Relaxed point defects in CoNi (R-3m)

Each is one defect in a periodic cell, named by the atoms that it adds and removes. Nearby atoms may have rearranged, and its site needn't be the most stable one. Unless it was free, the lattice is the bulk crystal's, which may come from another functional.

One Co vacancy (Co31Ni32, net moment 79.5 μB), relaxed in r2SCAN:
63
Lattice="9.8088 0 0 -4.9044 8.4947 0 4.9044 -2.8316 8.1401" pbc="T T T"
Co 2.417 0 0
Co 4.904 0 0
Co 7.392 0 0
Co -1.209 2.093 0
Co 1.209 2.093 0
Co 3.685 2.127 0.007
Co 6.124 2.127 0.007
Co -2.452 4.247 0
Co 2.452 4.247 0
Co 4.904 4.24 0.007
Co -3.696 6.401 0
Co 3.696 6.401 0
Ni 3.676 -0.707 2.032
Ni 6.133 -0.707 2.032
Ni 0 1.407 2.014
Ni 2.441 1.409 2.035
Ni 4.904 1.415 2.04
Ni 7.368 1.409 2.035
Ni -1.225 3.537 2.032
Ni 1.225 3.537 2.032
Ni 3.678 3.54 2.04
Ni 6.131 3.54 2.04
Ni -2.454 5.665 2.032
Ni 0 5.663 2.031
Ni 2.454 5.665 2.032
Ni 4.904 5.676 2.035
Ni -3.686 7.791 2.014
Ni 3.686 7.791 2.014
Co 2.452 -1.416 4.07
Co 7.357 -1.416 4.07
Co 9.809 -1.414 4.069
Co 3.679 0.71 4.07
Co 6.129 0.71 4.07
Co 8.584 0.707 4.069
Co 11.034 0.707 4.069
Co 0 2.832 4.07
Co 2.454 2.832 4.07
Co 4.904 2.832 4.07
Co 7.354 2.832 4.07
Co -1.225 4.956 4.072
Co 1.225 4.956 4.072
Co 3.679 4.953 4.07
Co 6.129 4.953 4.07
Co 0 7.077 4.072
Ni 6.123 -2.128 6.126
Ni 8.58 -2.124 6.108
Ni 11.037 -2.124 6.108
Ni 13.495 -2.128 6.126
Ni 2.454 -0.002 6.108
Ni 4.904 -0.013 6.105
Ni 7.355 -0.002 6.108
Ni 9.809 0 6.109
Ni 1.225 2.126 6.108
Ni 3.678 2.123 6.1
Ni 6.131 2.123 6.1
Ni 8.583 2.126 6.108
Ni 4.904 4.248 6.1
Ni 2.441 4.254 6.105
Ni 7.368 4.254 6.105
Ni 9.809 4.256 6.126
Co 4.904 1.423 8.133
Co 3.685 3.536 8.133
Co 6.124 3.536 8.133

One Ni vacancy (Co32Ni31, net moment 80.4 μB), relaxed in r2SCAN:
63
Lattice="9.8088 0 0 -4.9044 8.4947 0 4.9044 -2.8316 8.1401" pbc="T T T"
Co 2.455 0.001 0.004
Co 7.354 0.001 0.004
Co 9.809 0 0.004
Co 1.228 2.126 0.004
Co 8.581 2.126 0.004
Co 3.678 6.368 0.004
Co 6.131 6.368 0.004
Ni 8.583 -0.708 2.044
Ni 11.035 -0.708 2.044
Ni 2.452 1.416 2.035
Ni 4.904 1.416 2.026
Ni 7.357 1.416 2.035
Ni 9.809 1.416 2.044
Ni -1.225 3.541 2.035
Ni 1.225 3.541 2.035
Ni 3.678 3.539 2.026
Ni 6.13 3.539 2.026
Ni -2.45 5.663 2.035
Ni 0 5.663 2.035
Ni 2.45 5.663 2.035
Ni 4.904 5.663 2.035
Ni -1.225 7.785 2.035
Ni 1.225 7.785 2.035
Co 7.358 -1.415 4.083
Co 9.809 -1.412 4.098
Co 12.26 -1.415 4.083
Co 3.676 0.706 4.066
Co 6.132 0.706 4.066
Co 8.586 0.706 4.098
Co 11.031 0.706 4.098
Co 2.45 2.831 4.066
Co 4.904 2.832 4.066
Co 7.359 2.831 4.066
Co 9.809 2.83 4.083
Co -1.223 4.957 4.074
Co 1.223 4.957 4.074
Co 3.678 4.958 4.066
Co 6.131 4.958 4.066
Co 0 7.075 4.074
Ni 6.137 -2.12 6.108
Ni 8.598 -2.097 6.105
Ni 11.02 -2.097 6.105
Ni 13.481 -2.12 6.108
Ni 4.904 0 6.105
Ni 7.387 0 6.105
Ni 12.231 0 6.105
Ni 3.672 2.12 6.103
Ni 6.137 2.12 6.103
Ni 8.598 2.097 6.105
Ni 11.02 2.097 6.105
Ni 2.452 4.247 6.105
Ni 7.357 4.247 6.105
Ni 9.809 4.24 6.108
Ni 4.904 4.255 6.103
Co 8.586 -0.706 8.112
Co 11.031 -0.706 8.112
Co 2.451 1.415 8.127
Co 4.904 1.42 8.136
Co 7.358 1.415 8.127
Co 9.809 1.412 8.112
Co 3.682 3.538 8.136
Co 6.127 3.538 8.136
Co 4.904 5.664 8.127
